Relaxed structures: P63/mcm Nb5N6(0001) on P6/mmm MgB2(0001)

1 cell of Nb5N6(0001) on 3 of MgB2(0001), with [2-1-10] along [1-100]; the film is strained by +2.2% and +2.2% in the plane and −1.5% along its normal. The learned potential PET-MAD placed the film on the substrate, for up to three pairs of terminations. DFT then relaxed up to 6 Å on each side of the interface, with the rest of the substrate held and the rest of the film rigid, and the same atoms of each slab alone.

The interface (24 B, 12 Mg, 18 N and 15 Nb atoms), relaxed in r2SCAN+rVV10:
69
Lattice="0 5.3131 0 -4.6013 -2.6565 0 0 0 43.2" pbc="T T F"
Mg -3.067 0.002 7.321
Mg 0 0.001 7.321
Mg -1.534 2.658 7.321
B -3.067 -1.771 8.974
B -1.534 -0.884 8.973
B -4.6 0.886 8.974
B -1.533 0.886 8.974
B -3.068 1.772 8.973
B 0 1.772 8.973
Mg -3.068 0.003 10.711
Mg 0 0.003 10.711
Mg -1.534 2.659 10.711
B -3.067 -1.771 12.398
B -1.534 -0.885 12.398
B -1.534 0.886 12.398
B -3.067 1.771 12.398
B 0 1.771 12.398
B 0 3.542 12.398
Mg -3.067 0 14.144
Mg 0 0 14.144
Mg -1.534 2.657 14.144
B -3.081 -1.775 15.913
B -4.595 -0.901 15.912
B -1.536 0.899 15.914
B -3.05 1.773 15.912
B -0.018 3.553 15.92
B -1.512 4.413 15.92
Mg -3.066 0 17.683
Mg -4.599 2.657 17.753
Mg -1.532 2.656 17.752
B -3.074 -1.749 19.445
B -4.593 0.881 19.436
B -1.557 0.881 19.444
B -4.574 -0.879 19.453
B -1.538 -0.88 19.458
B -3.058 1.749 19.455
Nb -3.065 0 21.286
N -4.507 -0.851 22.418
N -1.611 -0.818 22.42
N -3.087 1.675 22.419
Nb -1.487 0.945 23.646
Nb -3.044 3.476 23.646
Nb -0.072 3.557 23.645
N -4.581 -0.902 24.985
N -1.529 -0.852 24.984
N -3.097 1.763 24.986
Nb -3.069 0.001 26.066
Nb -4.601 -2.652 26.229
N -3.109 -1.737 27.441
N -1.538 0.835 27.44
N -4.552 0.911 27.442
Nb -3.025 1.803 28.756
Nb -0.045 1.796 28.755
Nb -1.529 4.38 28.756
N -3.11 -1.735 30.07
N -1.536 0.837 30.071
N -4.554 0.909 30.069
Nb -3.066 0.004 31.317
Nb -4.599 2.656 31.318
N -4.549 -0.896 32.569
N -1.543 -0.832 32.571
N -3.1 1.736 32.572
Nb -1.475 0.934 33.87
Nb -3.049 3.474 33.869
Nb -0.061 3.566 33.869
N -4.531 -0.859 35.198
N -1.585 -0.84 35.199
N -3.07 1.702 35.204
Nb -3.063 0 36.059

The strained slab of P63/mcm Nb5N6(0001) alone (18 N and 15 Nb atoms), relaxed in r2SCAN+rVV10:
33
Lattice="0 5.3131 0 -4.6013 -2.6565 0 0 0 28" pbc="T T F"
Nb -3.062 0.002 6.67
N -4.526 -0.862 7.562
N -1.58 -0.833 7.562
N -3.08 1.702 7.563
Nb -1.475 0.946 8.888
Nb -3.042 3.466 8.886
Nb -0.076 3.565 8.887
N -4.545 -0.895 10.194
N -1.545 -0.835 10.195
N -3.099 1.729 10.194
Nb -3.058 -0.007 11.389
Nb -4.584 2.654 11.484
N -3.104 -1.738 12.685
N -1.533 0.834 12.685
N -4.548 0.91 12.686
Nb -3.02 1.802 14.001
Nb -0.04 1.796 13.999
Nb -1.524 4.38 14.001
N -3.105 -1.736 15.315
N -1.532 0.837 15.316
N -4.549 0.908 15.314
Nb -3.061 0.003 16.562
Nb -4.594 2.656 16.562
N -4.544 -0.896 17.814
N -1.539 -0.832 17.815
N -3.095 1.735 17.816
Nb -1.471 0.934 19.114
Nb -3.044 3.474 19.113
Nb -0.056 3.566 19.114
N -4.527 -0.859 20.442
N -1.58 -0.841 20.443
N -3.066 1.701 20.448
Nb -3.058 -0.001 21.303
